Relaxed structures from a DFT study of SiFI adsorbed on Ru/Si-terminated CsCl-type RuSi(110)

They can include metastable forms and reference structures, such as a clean host or a free molecule. Learned potentials proposed many of the starting structures, and made any amorphous part.

A slab (FIRu32Si33), relaxed in rev-vdW-DF2 with the first 32 atoms held:
67
Lattice="10.1525 0 0 -3.3842 9.5719 0 0 0 22.5" pbc="T T F"
Ru 0.846 1.196 6
Si 3.384 1.196 6
Ru 5.922 1.196 6
Si 8.46 1.196 6
Si 0 3.59 6
Ru 2.538 3.59 6
Si 5.076 3.59 6
Ru 7.614 3.59 6
Ru -0.846 5.982 6
Si 1.692 5.982 6
Ru 4.23 5.982 6
Si 6.768 5.982 6
Si -1.692 8.375 6
Ru 0.846 8.375 6
Si 3.384 8.375 6
Ru 5.922 8.375 6
Si 0 0 8.072
Ru 2.538 0 8.072
Si 5.076 0 8.072
Ru 7.614 0 8.072
Ru -0.846 2.393 8.072
Si 1.692 2.393 8.072
Ru 4.23 2.393 8.072
Si 6.768 2.393 8.072
Si -1.692 4.786 8.072
Ru 0.846 4.786 8.072
Si 3.384 4.786 8.072
Ru 5.922 4.786 8.072
Ru -2.538 7.179 8.072
Si 0 7.179 8.072
Ru 2.538 7.179 8.072
Si 5.076 7.179 8.072
Ru 0.843 1.199 10.089
Ru 5.924 1.196 10.088
Ru 2.522 3.597 10.112
Ru 7.615 3.588 10.088
Ru -0.832 5.969 10.112
Ru 4.217 5.995 10.112
Ru 0.863 8.366 10.111
Ru 5.919 8.377 10.089
Si 3.384 1.196 10.181
Si 8.46 1.197 10.188
Si -0.022 3.559 10.152
Si 5.087 3.582 10.177
Si 1.692 5.983 10.221
Si 6.769 5.983 10.181
Si -1.703 8.383 10.177
Si 3.406 8.406 10.152
Ru 2.524 0.017 12.124
Ru -0.842 2.404 12.124
Ru 4.24 2.37 12.125
Ru 5.947 4.785 12.125
Ru 7.595 7.187 12.125
Ru 4.222 9.565 12.124
Si 3.447 4.741 12.188
Ru 0.861 4.8 12.209
Si -0.058 7.22 12.192
Ru 2.53 7.162 12.209
Si 10.148 0.004 12.276
Si 1.697 2.409 12.31
Si 6.773 2.39 12.264
Si -1.67 4.808 12.314
Si 5.063 7.17 12.309
Si 1.679 9.543 12.314
Si 1.717 5.966 14.144
F 0.709 6.68 15.194
I 3.296 4.854 15.744

A slab (FIRu32Si33), relaxed in rev-vdW-DF2 with the first 32 atoms held:
67
Lattice="10.1525 0 0 -3.3842 9.5719 0 0 0 22.5" pbc="T T F"
Ru 0.846 1.196 6
Si 3.384 1.196 6
Ru 5.922 1.196 6
Si 8.46 1.196 6
Si 0 3.59 6
Ru 2.538 3.59 6
Si 5.076 3.59 6
Ru 7.614 3.59 6
Ru -0.846 5.982 6
Si 1.692 5.982 6
Ru 4.23 5.982 6
Si 6.768 5.982 6
Si -1.692 8.375 6
Ru 0.846 8.375 6
Si 3.384 8.375 6
Ru 5.922 8.375 6
Si 0 0 8.072
Ru 2.538 0 8.072
Si 5.076 0 8.072
Ru 7.614 0 8.072
Ru -0.846 2.393 8.072
Si 1.692 2.393 8.072
Ru 4.23 2.393 8.072
Si 6.768 2.393 8.072
Si -1.692 4.786 8.072
Ru 0.846 4.786 8.072
Si 3.384 4.786 8.072
Ru 5.922 4.786 8.072
Ru -2.538 7.179 8.072
Si 0 7.179 8.072
Ru 2.538 7.179 8.072
Si 5.076 7.179 8.072
Ru 0.851 1.2 10.082
Ru 5.914 1.196 10.081
Ru 7.622 3.586 10.088
Ru -0.817 5.955 10.138
Ru 4.214 5.986 10.104
Ru 0.882 8.342 10.138
Ru 5.915 8.381 10.079
Si 3.394 1.192 10.177
Si 8.464 1.205 10.168
Si -0.011 3.583 10.17
Ru 2.494 3.62 10.15
Si 5.091 3.583 10.182
Si 1.696 5.977 10.234
Si 6.759 5.984 10.173
Si -1.709 8.391 10.17
Si 3.414 8.409 10.151
Ru 2.539 0.008 12.116
Ru 7.608 0.037 12.112
Ru -0.821 2.39 12.117
Ru 4.228 2.388 12.121
Ru 5.958 4.781 12.12
Ru 7.556 7.194 12.113
Si 1.698 2.354 12.211
Si 3.47 4.774 12.208
Si -0.125 7.231 12.173
Ru 2.613 7.157 12.219
Si 6.763 2.409 12.286
Si 8.432 4.786 12.271
Ru 0.792 4.862 12.317
Si 5.077 7.181 12.305
Si 1.684 9.564 12.281
Si 6.762 9.568 12.279
Si 1.535 6.556 14.131
I 1.166 4.194 15.105
F 0.789 7.374 15.305

A slab (FIRu32Si33), relaxed in rev-vdW-DF2 with the first 32 atoms held:
67
Lattice="10.1525 0 0 -3.3842 9.5719 0 0 0 22.5" pbc="T T F"
Ru 0.846 1.196 6
Si 3.384 1.196 6
Ru 5.922 1.196 6
Si 8.46 1.196 6
Si 0 3.59 6
Ru 2.538 3.59 6
Si 5.076 3.59 6
Ru 7.614 3.59 6
Ru -0.846 5.982 6
Si 1.692 5.982 6
Ru 4.23 5.982 6
Si 6.768 5.982 6
Si -1.692 8.375 6
Ru 0.846 8.375 6
Si 3.384 8.375 6
Ru 5.922 8.375 6
Si 0 0 8.072
Ru 2.538 0 8.072
Si 5.076 0 8.072
Ru 7.614 0 8.072
Ru -0.846 2.393 8.072
Si 1.692 2.393 8.072
Ru 4.23 2.393 8.072
Si 6.768 2.393 8.072
Si -1.692 4.786 8.072
Ru 0.846 4.786 8.072
Si 3.384 4.786 8.072
Ru 5.922 4.786 8.072
Ru -2.538 7.179 8.072
Si 0 7.179 8.072
Ru 2.538 7.179 8.072
Si 5.076 7.179 8.072
Ru 0.87 1.18 10.119
Ru 5.921 1.195 10.082
Ru 2.537 3.588 10.082
Ru 7.62 3.588 10.086
Ru -0.886 6.013 10.139
Ru 4.227 5.988 10.086
Ru 5.965 8.348 10.14
Ru 0.822 8.393 10.118
Si 3.392 1.208 10.189
Si 8.456 1.202 10.183
Si 0.001 3.59 10.179
Si 5.077 3.591 10.164
Si 1.699 5.98 10.183
Si 6.748 5.953 10.159
Si -1.678 8.395 10.203
Si 3.385 8.376 10.179
Ru 7.601 0.003 12.12
Ru -0.844 2.405 12.127
Ru 4.247 2.418 12.112
Ru 0.852 4.775 12.12
Ru 5.917 4.779 12.112
Ru 2.549 7.185 12.127
Ru 2.55 0.015 12.216
Si 5.101 0.014 12.246
Si 10.113 0.035 12.218
Si 1.698 2.421 12.246
Si 0.045 7.154 12.218
Si 6.779 2.388 12.289
Si 3.376 4.794 12.289
Si 8.46 4.764 12.254
Ru -2.537 7.181 12.27
Si 5.055 7.171 12.253
Si -2.335 7.502 14.454
I -0.898 9.507 15.085
F 7.346 6.912 15.87

A slab (FIRu32Si33), relaxed in rev-vdW-DF2 with the first 32 atoms held:
67
Lattice="10.1525 0 0 -3.3842 9.5719 0 0 0 22.5" pbc="T T F"
Ru 0.846 1.196 6
Si 3.384 1.196 6
Ru 5.922 1.196 6
Si 8.46 1.196 6
Si 0 3.59 6
Ru 2.538 3.59 6
Si 5.076 3.59 6
Ru 7.614 3.59 6
Ru -0.846 5.982 6
Si 1.692 5.982 6
Ru 4.23 5.982 6
Si 6.768 5.982 6
Si -1.692 8.375 6
Ru 0.846 8.375 6
Si 3.384 8.375 6
Ru 5.922 8.375 6
Si 0 0 8.072
Ru 2.538 0 8.072
Si 5.076 0 8.072
Ru 7.614 0 8.072
Ru -0.846 2.393 8.072
Si 1.692 2.393 8.072
Ru 4.23 2.393 8.072
Si 6.768 2.393 8.072
Si -1.692 4.786 8.072
Ru 0.846 4.786 8.072
Si 3.384 4.786 8.072
Ru 5.922 4.786 8.072
Ru -2.538 7.179 8.072
Si 0 7.179 8.072
Ru 2.538 7.179 8.072
Si 5.076 7.179 8.072
Ru 0.845 1.195 10.082
Ru 5.947 1.18 10.119
Ru 2.545 3.588 10.086
Ru 7.613 3.588 10.082
Ru -0.849 5.988 10.087
Ru 4.19 6.014 10.14
Ru 0.887 8.349 10.138
Ru 5.899 8.393 10.119
Si 3.38 1.202 10.183
Si 8.469 1.208 10.189
Si 0.001 3.591 10.164
Si 5.077 3.59 10.179
Si 1.671 5.954 10.159
Si 6.776 5.98 10.183
Si -1.692 8.376 10.179
Si 3.398 8.396 10.203
Ru 2.525 0.002 12.12
Ru -0.829 2.418 12.112
Ru 4.233 2.405 12.128
Ru 0.842 4.778 12.111
Ru 5.929 4.774 12.12
Ru -2.526 7.184 12.127
Si 0.024 0.014 12.245
Si 5.037 0.033 12.219
Ru 7.626 0.015 12.217
Si 6.774 2.421 12.246
Si 5.123 7.153 12.217
Si 1.703 2.388 12.289
Si 3.384 4.763 12.252
Si 8.452 4.794 12.289
Si -0.02 7.172 12.255
Ru 2.537 7.182 12.269
Si 2.795 7.465 14.453
I 4.192 9.498 15.085
F 2.435 6.799 15.867
